Relaxed structures: Fm-3m BaF2(111) on Pnma K2SO4(100)

7 cells of BaF2(111) on 2 of K2SO4(100), with [12-3] along [010]; the film is strained by −0.5% and −1.4% in the plane and +0.9% along its normal. The learned potential PET-MAD placed the film on the substrate, for up to three pairs of terminations. DFT then relaxed up to 6 Å on each side of the interface, with the rest of the substrate held and the rest of the film rigid, and the same atoms of each slab alone.

The interface (42 Ba, 84 F, 40 K, 80 O and 20 S atoms), relaxed in r2SCAN+rVV10:
266
Lattice="-11.3523 0 0 -5.6761 -9.9218 0 0 0 53.76" pbc="T T F"
O -12.779 -3.393 7.306
O -7.103 -3.393 7.306
K -9.936 -3.015 7.29
K -4.26 -3.015 7.29
K -7.098 -0.738 8.334
K -1.422 -0.738 8.334
O -14.399 -8.509 8.507
O -11.147 -8.503 8.498
O -8.723 -8.509 8.507
O -5.471 -8.503 8.498
O -12.776 -5.554 8.491
O -7.1 -5.554 8.491
O -9.94 -0.689 8.467
O -4.264 -0.689 8.467
S -12.775 -4.091 8.63
S -7.099 -4.091 8.63
S -15.615 -9.197 8.981
S -9.939 -9.197 8.981
K -9.932 -6.033 9.401
K -4.256 -6.033 9.401
O -11.553 -3.663 9.371
O -8.316 -3.66 9.377
O -5.877 -3.663 9.371
O -2.64 -3.66 9.377
O -15.622 -9.219 10.47
O -9.945 -9.219 10.47
K -12.769 -7.918 10.551
K -7.093 -7.918 10.551
K -9.933 -2.017 10.831
K -4.257 -2.017 10.831
O -7.097 -0.845 10.95
O -1.42 -0.845 10.95
K -12.77 -4.028 11.969
K -7.094 -4.028 11.969
O -14.401 -6.441 12.145
O -11.146 -6.434 12.145
O -8.725 -6.441 12.145
O -5.47 -6.434 12.145
O -9.93 -4.35 12.197
O -4.253 -4.35 12.197
S -7.095 -0.794 12.424
S -1.419 -0.794 12.424
S -9.933 -5.756 12.677
S -4.257 -5.756 12.677
O -12.771 -9.316 12.918
O -7.095 -9.316 12.918
O -11.563 -1.477 12.946
O -8.303 -1.477 12.946
O -5.887 -1.477 12.946
O -2.627 -1.477 12.946
K -15.609 -9.027 13.144
K -9.933 -9.027 13.144
O -9.933 -5.793 14.15
O -4.257 -5.793 14.15
K -12.771 -6.963 14.306
K -7.095 -6.963 14.306
K -9.933 -2.959 14.486
K -4.257 -2.959 14.486
O -12.771 -4.128 14.642
O -7.095 -4.128 14.642
K -7.095 -0.895 15.648
K -1.419 -0.895 15.648
O -14.401 -8.445 15.846
O -11.141 -8.445 15.846
O -8.725 -8.445 15.846
O -5.465 -8.445 15.846
O -9.933 -0.606 15.874
O -4.257 -0.606 15.874
S -12.771 -4.166 16.115
S -7.095 -4.166 16.115
S -15.609 -9.127 16.365
S -9.933 -9.127 16.365
O -12.771 -5.567 16.605
O -7.095 -5.567 16.605
O -11.563 -3.484 16.634
O -8.303 -3.484 16.634
O -5.887 -3.484 16.634
O -2.627 -3.484 16.634
K -9.933 -5.856 16.831
K -4.257 -5.856 16.831
O -15.609 -9.089 17.838
O -9.933 -9.089 17.838
K -12.771 -7.92 17.994
K -7.095 -7.92 17.994
K -9.933 -2.002 18.173
K -4.257 -2.002 18.173
O -7.095 -0.832 18.329
O -1.419 -0.832 18.329
K -12.771 -4.066 19.336
K -7.095 -4.066 19.336
O -14.401 -6.438 19.534
O -11.141 -6.438 19.534
O -8.725 -6.438 19.534
O -5.465 -6.438 19.534
O -9.933 -4.355 19.562
O -4.257 -4.355 19.562
S -7.114 -0.799 19.81
S -1.419 -0.792 19.807
S -9.934 -5.755 20.055
S -4.255 -5.754 20.056
O -12.845 -9.316 20.295
O -7.062 -9.307 20.282
O -11.577 -1.506 20.329
O -8.303 -1.529 20.314
O -2.644 -1.453 20.336
O -5.884 -1.442 20.341
K -9.953 -8.999 20.43
K -15.637 -9.085 20.517
O -9.915 -5.805 21.531
O -4.257 -5.788 21.533
K -7.075 -6.892 21.647
K -12.814 -7.004 21.703
O -12.642 -4.248 22.021
K -9.883 -3.009 21.981
K -4.371 -2.953 21.974
O -7.145 -3.957 22.299
O -8.717 -8.767 22.83
O -11.144 -8.682 23.007
O -5.237 -8.362 23.034
K -1.414 -1.134 22.958
O -9.94 -0.644 23.133
K -7.103 -1.025 23.151
S -12.766 -4.212 23.503
S -9.894 -9.15 23.661
S -15.67 -9.251 23.806
O -14.307 -8.654 23.796
S -7.07 -4.159 23.778
O -4.245 -0.688 23.826
O -2.675 -3.551 23.878
O -12.776 -5.618 24.029
O -7.025 -5.628 24.056
O -11.605 -3.492 24.07
K -4.179 -5.861 24.222
K -9.964 -5.72 24.159
O -5.844 -3.507 24.285
O -8.281 -3.579 24.406
K -7.133 -8.029 24.788
O -9.765 -8.443 24.969
O -16.183 -9.369 25.189
K -12.416 -7.811 25.301
F -14.763 -7.08 26.61
F -10.756 -5.977 26.639
F -6.091 -0.114 26.635
F -2.635 -3.006 26.923
F -6.643 -4.578 26.985
F -9.953 -1.713 27.017
F -7.464 -8.707 27.09
Ba -5.119 -2.537 27.399
Ba -14.148 -9.691 27.622
Ba -9.078 -4.008 27.566
Ba -9.95 -8.304 27.736
Ba -13.158 -5.288 27.678
Ba -0.996 -1.191 27.672
Ba -5.816 -6.801 27.847
F -12.446 -7.75 28.472
F -7.492 -2.067 28.508
F -8.346 -6.381 28.595
F -4.225 -4.89 28.589
F -11.507 -3.553 28.605
F -3.527 -0.715 28.55
F -16.438 -9.164 28.663
F -5.087 -2.572 30.238
F -14.004 -9.661 30.275
F -13.17 -5.407 30.307
F -9.104 -3.994 30.269
F -1.026 -1.172 30.303
F -9.966 -8.253 30.35
F -5.87 -6.813 30.39
Ba -12.401 -7.773 31.223
Ba -4.262 -4.89 31.239
Ba -11.541 -3.519 31.239
Ba -7.496 -2.104 31.183
Ba -3.473 -0.706 31.217
Ba -16.435 -9.203 31.281
Ba -8.335 -6.344 31.251
F -7.518 -8.71 32.148
F -14.816 -7.293 32.148
F -10.762 -5.876 32.148
F -6.707 -4.458 32.148
F -2.653 -3.041 32.148
F -9.951 -1.623 32.148
F -5.896 -0.206 32.148
F -16.428 -9.186 33.913
F -12.374 -7.769 33.913
F -8.319 -6.352 33.913
F -4.265 -4.934 33.913
F -11.563 -3.517 33.913
F -7.509 -2.099 33.913
F -3.454 -0.682 33.913
Ba -7.514 -8.712 34.824
Ba -14.811 -7.295 34.824
Ba -10.757 -5.877 34.824
Ba -6.703 -4.46 34.824
Ba -2.648 -3.042 34.824
Ba -9.946 -1.625 34.824
Ba -5.892 -0.208 34.824
F -14.005 -9.655 35.735
F -9.951 -8.238 35.735
F -5.896 -6.821 35.735
F -13.194 -5.403 35.735
F -9.14 -3.986 35.735
F -5.085 -2.568 35.735
F -1.031 -1.151 35.735
F -7.509 -8.714 37.5
F -14.806 -7.297 37.5
F -10.752 -5.879 37.5
F -6.698 -4.462 37.5
F -2.643 -3.045 37.5
F -9.941 -1.627 37.5
F -5.887 -0.21 37.5
Ba -14.001 -9.657 38.411
Ba -9.946 -8.24 38.411
Ba -5.892 -6.822 38.411
Ba -13.19 -5.405 38.411
Ba -9.135 -3.987 38.411
Ba -5.081 -2.57 38.411
Ba -1.026 -1.153 38.411
F -16.438 -9.183 39.321
F -12.383 -7.765 39.321
F -8.329 -6.348 39.321
F -4.275 -4.931 39.321
F -11.572 -3.513 39.321
F -7.518 -2.096 39.321
F -3.464 -0.678 39.321
F -13.995 -9.659 41.087
F -9.941 -8.242 41.087
F -5.887 -6.824 41.087
F -13.185 -5.407 41.087
F -9.13 -3.989 41.087
F -5.076 -2.572 41.087
F -1.022 -1.155 41.087
Ba -16.438 -9.184 42.009
Ba -12.384 -7.767 42.009
Ba -8.33 -6.349 42.009
Ba -4.275 -4.932 42.009
Ba -11.573 -3.515 42.009
Ba -7.519 -2.097 42.009
Ba -3.464 -0.68 42.009
F -7.52 -8.708 42.938
F -14.818 -7.29 42.938
F -10.763 -5.873 42.938
F -6.709 -4.455 42.938
F -2.654 -3.038 42.938
F -9.952 -1.621 42.938
F -5.898 -0.203 42.938
F -16.432 -9.188 44.663
F -12.378 -7.771 44.663
F -8.323 -6.353 44.663
F -4.269 -4.936 44.663
F -11.567 -3.519 44.663
F -7.512 -2.101 44.663
F -3.458 -0.684 44.663
Ba -7.518 -8.715 45.593
Ba -14.816 -7.298 45.593
Ba -10.762 -5.88 45.593
Ba -6.707 -4.463 45.593
Ba -2.653 -3.045 45.593
Ba -9.951 -1.628 45.593
Ba -5.896 -0.21 45.593
F -14.007 -9.655 46.446
F -9.952 -8.238 46.446
F -5.898 -6.82 46.446
F -13.196 -5.403 46.446
F -9.141 -3.985 46.446
F -5.087 -2.568 46.446
F -1.033 -1.151 46.446

The strained slab of Fm-3m BaF2(111) alone (42 Ba and 84 F atoms), relaxed in r2SCAN+rVV10:
126
Lattice="-11.3523 0 0 -5.6761 -9.9218 0 0 0 33.6" pbc="T T F"
F -7.509 -8.722 6.976
F -14.807 -7.303 6.971
F -10.752 -5.888 6.972
F -6.699 -4.469 6.974
F -2.643 -3.051 6.973
F -9.941 -1.634 6.974
F -5.887 -0.217 6.973
Ba -14.002 -9.665 7.826
Ba -9.947 -8.248 7.826
Ba -5.893 -6.832 7.829
Ba -13.191 -5.413 7.825
Ba -9.136 -3.996 7.826
Ba -5.083 -2.578 7.827
Ba -1.028 -1.161 7.827
F -16.436 -9.19 8.755
F -12.382 -7.773 8.755
F -8.328 -6.355 8.755
F -4.273 -4.937 8.755
F -11.571 -3.521 8.755
F -7.516 -2.102 8.756
F -3.461 -0.686 8.756
F -13.994 -9.664 10.48
F -9.939 -8.245 10.479
F -5.885 -6.829 10.479
F -13.184 -5.412 10.479
F -9.129 -3.995 10.48
F -5.076 -2.577 10.48
F -1.02 -1.16 10.481
Ba -16.433 -9.19 11.41
Ba -12.379 -7.772 11.41
Ba -8.324 -6.355 11.41
Ba -4.27 -4.936 11.409
Ba -11.568 -3.52 11.409
Ba -7.514 -2.102 11.41
Ba -3.459 -0.685 11.41
F -7.518 -8.713 12.33
F -14.816 -7.295 12.33
F -10.761 -5.878 12.33
F -6.707 -4.46 12.33
F -2.653 -3.043 12.33
F -9.951 -1.626 12.33
F -5.896 -0.208 12.33
F -16.428 -9.189 14.096
F -12.374 -7.771 14.096
F -8.319 -6.354 14.096
F -4.265 -4.936 14.096
F -11.563 -3.519 14.096
F -7.508 -2.102 14.096
F -3.454 -0.684 14.096
Ba -7.513 -8.714 15.007
Ba -14.811 -7.297 15.007
Ba -10.757 -5.879 15.007
Ba -6.703 -4.462 15.007
Ba -2.648 -3.045 15.007
Ba -9.946 -1.627 15.007
Ba -5.892 -0.21 15.007
F -14.005 -9.657 15.917
F -9.951 -8.24 15.917
F -5.896 -6.823 15.917
F -13.194 -5.405 15.917
F -9.14 -3.988 15.917
F -5.085 -2.571 15.917
F -1.031 -1.153 15.917
F -7.508 -8.716 17.683
F -14.806 -7.299 17.683
F -10.752 -5.881 17.683
F -6.698 -4.464 17.683
F -2.643 -3.047 17.683
F -9.941 -1.629 17.683
F -5.887 -0.212 17.683
Ba -14 -9.659 18.594
Ba -9.946 -8.242 18.594
Ba -5.892 -6.824 18.594
Ba -13.19 -5.407 18.594
Ba -9.135 -3.99 18.594
Ba -5.081 -2.572 18.594
Ba -1.026 -1.155 18.594
F -16.438 -9.185 19.504
F -12.383 -7.768 19.504
F -8.329 -6.35 19.504
F -4.274 -4.933 19.504
F -11.572 -3.515 19.504
F -7.518 -2.098 19.504
F -3.464 -0.681 19.504
F -13.995 -9.661 21.269
F -9.941 -8.244 21.269
F -5.887 -6.826 21.269
F -13.185 -5.409 21.269
F -9.13 -3.992 21.269
F -5.076 -2.574 21.269
F -1.021 -1.157 21.269
Ba -16.438 -9.186 22.192
Ba -12.384 -7.769 22.192
Ba -8.329 -6.352 22.192
Ba -4.275 -4.934 22.192
Ba -11.573 -3.517 22.192
Ba -7.519 -2.099 22.192
Ba -3.464 -0.682 22.192
F -7.52 -8.71 23.121
F -14.817 -7.293 23.121
F -10.763 -5.875 23.121
F -6.709 -4.458 23.121
F -2.654 -3.04 23.121
F -9.952 -1.623 23.121
F -5.898 -0.205 23.121
F -16.432 -9.191 24.846
F -12.377 -7.773 24.846
F -8.323 -6.356 24.846
F -4.269 -4.938 24.846
F -11.567 -3.521 24.846
F -7.512 -2.103 24.846
F -3.458 -0.686 24.846
Ba -7.518 -8.717 25.776
Ba -14.816 -7.3 25.776
Ba -10.762 -5.882 25.776
Ba -6.707 -4.465 25.776
Ba -2.653 -3.047 25.776
Ba -9.951 -1.63 25.776
Ba -5.896 -0.213 25.776
F -14.006 -9.657 26.629
F -9.952 -8.24 26.629
F -5.898 -6.822 26.629
F -13.196 -5.405 26.629
F -9.141 -3.988 26.629
F -5.087 -2.57 26.629
F -1.032 -1.153 26.629

The interface (42 Ba, 84 F, 40 K, 80 O and 20 S atoms), relaxed in r2SCAN+rVV10:
266
Lattice="-11.3523 0 0 -5.6761 -9.9218 0 0 0 53.76" pbc="T T F"
K -12.78 -6.885 6.966
K -7.103 -6.885 6.966
O -12.761 -4.229 7.317
O -7.085 -4.229 7.317
O -14.406 -8.362 8.321
O -11.159 -8.374 8.31
O -8.73 -8.362 8.321
O -5.483 -8.374 8.31
K -7.096 -1.112 8.333
K -1.419 -1.112 8.333
O -9.935 -0.546 8.419
O -4.259 -0.546 8.419
S -15.619 -9.052 8.844
S -9.943 -9.052 8.844
S -12.771 -4.235 8.795
S -7.095 -4.235 8.795
O -12.773 -5.653 9.281
O -7.097 -5.653 9.281
O -11.568 -3.556 9.333
O -8.304 -3.558 9.319
O -5.892 -3.556 9.333
O -2.628 -3.558 9.319
K -9.934 -5.782 9.62
K -4.258 -5.782 9.62
O -15.625 -8.95 10.326
O -9.949 -8.95 10.326
K -12.772 -7.966 10.606
K -7.096 -7.966 10.606
K -9.931 -1.959 10.731
K -4.255 -1.959 10.731
O -7.096 -0.831 10.983
O -1.42 -0.831 10.983
K -12.771 -4.06 11.988
K -7.095 -4.06 11.988
O -14.402 -6.447 12.19
O -11.146 -6.438 12.191
O -8.726 -6.447 12.19
O -5.47 -6.438 12.191
O -9.93 -4.353 12.216
O -4.254 -4.353 12.216
S -7.095 -0.796 12.461
S -1.419 -0.796 12.461
S -9.933 -5.756 12.712
S -4.257 -5.756 12.712
O -12.771 -9.316 12.953
O -7.095 -9.316 12.953
O -11.563 -1.477 12.981
O -8.303 -1.477 12.981
O -5.887 -1.477 12.981
O -2.627 -1.477 12.981
K -15.609 -9.027 13.179
K -9.933 -9.027 13.179
O -9.933 -5.793 14.185
O -4.257 -5.793 14.185
K -12.771 -6.963 14.341
K -7.095 -6.963 14.341
K -9.933 -2.959 14.521
K -4.257 -2.959 14.521
O -12.771 -4.128 14.677
O -7.095 -4.128 14.677
K -7.095 -0.895 15.683
K -1.419 -0.895 15.683
O -14.401 -8.445 15.881
O -11.141 -8.445 15.881
O -8.725 -8.445 15.881
O -5.465 -8.445 15.881
O -9.933 -0.606 15.91
O -4.257 -0.606 15.91
S -12.771 -4.166 16.15
S -7.095 -4.166 16.15
S -15.609 -9.127 16.4
S -9.933 -9.127 16.4
O -12.771 -5.567 16.64
O -7.095 -5.567 16.64
O -11.563 -3.484 16.669
O -8.303 -3.484 16.669
O -5.887 -3.484 16.669
O -2.627 -3.484 16.669
K -9.933 -5.856 16.867
K -4.257 -5.856 16.867
O -15.609 -9.089 17.873
O -9.933 -9.089 17.873
K -12.771 -7.92 18.029
K -7.095 -7.92 18.029
K -9.933 -2.002 18.209
K -4.257 -2.002 18.209
O -7.095 -0.832 18.365
O -1.419 -0.832 18.365
K -12.771 -4.066 19.371
K -7.095 -4.066 19.371
O -14.401 -6.438 19.569
O -11.141 -6.438 19.569
O -8.725 -6.438 19.569
O -5.465 -6.438 19.569
O -9.933 -4.355 19.597
O -4.257 -4.355 19.597
S -7.1 -0.788 19.84
S -1.437 -0.79 19.841
S -9.933 -5.758 20.09
S -4.256 -5.756 20.093
O -12.802 -9.304 20.333
O -7.144 -9.307 20.338
O -11.573 -1.455 20.369
O -8.3 -1.493 20.355
O -2.643 -1.488 20.354
O -5.876 -1.444 20.373
K -15.619 -9.003 20.529
K -9.988 -9.019 20.635
O -9.923 -5.802 21.567
O -4.248 -5.793 21.569
K -7.115 -6.918 21.732
K -12.783 -6.87 21.875
K -9.961 -2.986 21.868
K -4.214 -2.968 21.903
O -6.996 -4.192 21.976
O -12.697 -4.097 22.173
K -1.401 -0.839 23.034
K -7.154 -0.721 22.962
O -9.947 -0.564 23.1
O -11.023 -8.362 23.208
O -5.552 -8.441 23.158
O -14.489 -8.367 23.278
S -7.047 -4.171 23.457
O -3.946 -0.37 23.532
S -15.697 -9.11 23.686
S -12.734 -4.032 23.66
O -8.172 -3.3 23.876
O -7.231 -5.534 23.994
O -5.768 -3.614 23.973
O -11.474 -3.398 24.141
O -2.531 -3.186 24.066
S -10.35 -9.191 24.239
O -12.861 -5.393 24.23
K -4.309 -5.996 24.275
K -10.002 -5.843 24.291
O -9.41 -8.359 25.018
O -11.371 -9.815 25.126
O -15.778 -9.218 25.158
K -9.662 -1.912 25.282
K -4.388 -2.23 25.532
F -10.242 -5.669 26.952
F -3.157 -4.272 27.022
F -6.198 -7.107 27.099
F -7.09 -2.859 27.092
F -13.554 -8.527 27.284
F -11.07 -1.61 27.299
F -3.726 -0.32 27.278
Ba -8.666 -7.745 27.736
Ba -12.731 -6.195 27.827
Ba -15.981 -9.019 27.93
Ba -6.26 -0.466 27.947
Ba -5.508 -4.818 28.047
Ba -2.111 -2.053 28.146
Ba -9.432 -3.49 28.187
F -11.066 -8.038 28.812
F -7.049 -9.553 28.886
F -3.805 -6.63 28.877
F -7.894 -5.393 28.932
F -4.649 -2.481 28.906
F -8.68 -1.066 28.904
F -11.883 -3.966 28.961
F -15.96 -9.055 30.626
F -8.666 -7.682 30.587
F -12.72 -6.244 30.573
F -6.231 -0.54 30.614
F -5.442 -4.821 30.655
F -9.462 -3.425 30.726
F -2.168 -2.009 30.702
Ba -11.089 -8.119 31.509
Ba -15.137 -6.716 31.541
Ba -7.048 -9.532 31.552
Ba -7.856 -5.35 31.593
Ba -11.919 -3.912 31.615
Ba -4.638 -2.451 31.573
Ba -8.669 -1.022 31.569
F -13.539 -8.611 32.479
F -6.241 -7.194 32.479
F -10.296 -5.777 32.479
F -2.998 -4.359 32.479
F -7.052 -2.942 32.479
F -11.107 -1.524 32.479
F -3.809 -0.107 32.479
F -7.043 -9.553 34.244
F -11.097 -8.135 34.244
F -15.151 -6.718 34.244
F -7.853 -5.301 34.244
F -11.908 -3.883 34.244
F -4.61 -2.466 34.244
F -8.664 -1.048 34.244
Ba -13.534 -8.61 35.156
Ba -6.237 -7.192 35.156
Ba -10.291 -5.775 35.156
Ba -2.993 -4.358 35.156
Ba -7.048 -2.94 35.156
Ba -11.102 -1.523 35.156
Ba -3.804 -0.105 35.156
F -15.972 -9.084 36.066
F -8.674 -7.667 36.066
F -12.728 -6.249 36.066
F -5.43 -4.832 36.066
F -9.485 -3.414 36.066
F -2.187 -1.997 36.066
F -6.241 -0.58 36.066
F -13.53 -8.608 37.831
F -6.232 -7.19 37.831
F -10.286 -5.773 37.831
F -2.988 -4.356 37.831
F -7.043 -2.938 37.831
F -11.097 -1.521 37.831
F -3.799 -0.103 37.831
Ba -15.967 -9.082 38.742
Ba -8.669 -7.665 38.742
Ba -12.724 -6.247 38.742
Ba -5.426 -4.83 38.742
Ba -9.48 -3.413 38.742
Ba -2.182 -1.995 38.742
Ba -6.237 -0.578 38.742
F -7.052 -9.556 39.653
F -11.107 -8.139 39.653
F -15.161 -6.722 39.653
F -7.863 -5.304 39.653
F -11.917 -3.887 39.653
F -4.62 -2.47 39.653
F -8.674 -1.052 39.653
F -15.962 -9.08 41.418
F -8.664 -7.663 41.418
F -12.719 -6.245 41.418
F -5.421 -4.828 41.418
F -9.475 -3.411 41.418
F -2.177 -1.993 41.418
F -6.232 -0.576 41.418
Ba -7.053 -9.555 42.34
Ba -11.107 -8.138 42.34
Ba -15.161 -6.72 42.34
Ba -7.864 -5.303 42.34
Ba -11.918 -3.885 42.34
Ba -4.62 -2.468 42.34
Ba -8.675 -1.051 42.34
F -13.541 -8.614 43.269
F -6.243 -7.197 43.269
F -10.297 -5.779 43.269
F -2.999 -4.362 43.269
F -7.054 -2.945 43.269
F -11.108 -1.527 43.269
F -3.81 -0.11 43.269
F -7.046 -9.551 44.994
F -11.101 -8.134 44.994
F -15.155 -6.716 44.994
F -7.857 -5.299 44.994
F -11.912 -3.881 44.994
F -4.614 -2.464 44.994
F -8.668 -1.047 44.994
Ba -13.539 -8.607 45.924
Ba -6.241 -7.19 45.924
Ba -10.296 -5.772 45.924
Ba -2.998 -4.355 45.924
Ba -7.052 -2.937 45.924
Ba -11.107 -1.52 45.924
Ba -3.809 -0.103 45.924
F -15.973 -9.084 46.777
F -8.675 -7.667 46.777
F -12.73 -6.249 46.777
F -5.432 -4.832 46.777
F -9.486 -3.415 46.777
F -2.188 -1.997 46.777
F -6.243 -0.58 46.777
